Relaxed structures: Ag(001) on N-ended Ta2N(11−21) (ε-Fe2N structure)

The metal film is strained to fit the substrate, and the learned potential PET-MAD placed it. DFT then relaxed the substrate's upper half and the film's two nearest planes, with the rest of the film rigid.

The substrate's slab alone (24 N and 48 Ta atoms), relaxed in r2SCAN+rVV10:
72
Lattice="-5.7922 7.0747 0 -8.6411 -7.0747 0 0 0 27.055" pbc="T T F"
N -6.779 -5.5 5.519
N -8.677 -3.132 5.5
N -5.354 1.575 5.519
N -7.253 3.943 5.5
Ta -8.921 -5.29 5.663
Ta -10.752 -2.985 5.675
Ta -12.839 -0.51 5.657
Ta -5.622 -0.51 5.657
Ta -7.496 1.785 5.663
Ta -9.327 4.09 5.675
Ta -6.596 -3.421 5.948
Ta -8.438 -1.02 5.875
Ta -10.44 1.327 5.938
Ta -3.223 1.327 5.938
Ta -5.172 3.654 5.948
Ta -7.014 6.055 5.875
N -12.303 -2.165 6.831
N -5.086 -2.165 6.831
Ta -6.912 -5.645 7.822
Ta -10.763 -0.922 7.803
Ta -3.546 -0.922 7.803
Ta -5.487 1.429 7.822
Ta -8.816 -3.296 7.851
Ta -7.391 3.779 7.851
N -8.65 -1.154 7.96
N -1.433 -1.154 7.96
Ta -4.582 -3.743 8.212
Ta -6.543 -1.389 8.199
Ta -8.465 0.986 8.215
Ta -1.248 0.986 8.215
Ta -3.157 3.332 8.212
Ta -5.119 5.686 8.199
N -8.388 -4.898 9.187
N -12.249 -0.181 9.187
N -5.033 -0.181 9.187
N -6.963 2.177 9.187
Ta -8.796 -1.3 10.134
Ta -10.774 1.079 10.131
Ta -3.557 1.079 10.131
Ta -7.371 5.775 10.134
Ta -6.922 -3.677 10.175
Ta -5.498 3.397 10.175
N -4.801 -3.883 10.395
N -3.377 3.191 10.395
Ta -11.806 -1.785 10.522
Ta -4.59 -1.785 10.522
Ta -13.756 0.546 10.533
Ta -6.539 0.546 10.533
Ta -9.88 -4.183 10.589
Ta -8.455 2.891 10.589
N -10.259 -0.491 11.439
N -3.042 -0.491 11.439
Ta -8.798 0.682 12.457
Ta -1.582 0.682 12.457
Ta -10.757 2.986 12.517
Ta -3.54 2.986 12.517
Ta -6.88 -1.68 12.587
Ta -5.456 5.395 12.587
Ta -7.863 -4.51 12.67
Ta -9.841 -2.197 12.656
Ta -6.438 2.565 12.67
Ta -8.416 4.878 12.656
N -8.11 -6.639 12.829
Ta -11.785 0.199 12.766
Ta -4.568 0.199 12.766
N -6.685 0.436 12.829
N -12 -1.968 12.854
N -4.783 -1.968 12.854
N -8.212 -2.793 13.6
N -10.312 1.35 13.597
N -3.096 1.35 13.597
N -6.787 4.282 13.6

The strained film alone (48 Ag atoms), relaxed in r2SCAN+rVV10:
48
Lattice="-5.7922 7.0747 0 -8.6411 -7.0747 0 0 0 27.055" pbc="T T F"
Ag -8.625 -3.36 15.886
Ag -6.465 -1.591 15.886
Ag -10.556 -1.002 15.886
Ag -4.305 0.177 15.886
Ag -8.396 0.767 15.886
Ag -12.487 1.357 15.886
Ag -2.144 1.946 15.886
Ag -6.235 2.536 15.886
Ag -10.326 3.125 15.886
Ag -4.075 4.304 15.886
Ag -8.166 4.894 15.886
Ag -6.006 6.663 15.886
Ag -8.739 -5.423 17.852
Ag -6.579 -3.654 17.852
Ag -10.67 -3.065 17.852
Ag -4.419 -1.885 17.852
Ag -8.51 -1.296 17.852
Ag -12.601 -0.706 17.852
Ag -2.258 -0.117 17.852
Ag -6.349 0.473 17.852
Ag -10.44 1.062 17.852
Ag -4.189 2.241 17.852
Ag -8.28 2.831 17.852
Ag -6.12 4.6 17.852
Ag -8.622 -3.357 19.863
Ag -6.461 -1.588 19.863
Ag -10.552 -0.999 19.863
Ag -4.301 0.18 19.863
Ag -8.392 0.77 19.863
Ag -12.483 1.36 19.863
Ag -2.141 1.949 19.863
Ag -6.232 2.539 19.863
Ag -10.323 3.128 19.863
Ag -4.071 4.307 19.863
Ag -8.162 4.897 19.863
Ag -6.002 6.666 19.863
Ag -8.736 -5.42 21.901
Ag -6.576 -3.652 21.901
Ag -10.667 -3.062 21.901
Ag -4.416 -1.883 21.901
Ag -8.507 -1.293 21.901
Ag -12.598 -0.704 21.901
Ag -2.256 -0.114 21.901
Ag -6.347 0.475 21.901
Ag -10.438 1.065 21.901
Ag -4.186 2.244 21.901
Ag -8.277 2.833 21.901
Ag -6.117 4.602 21.901
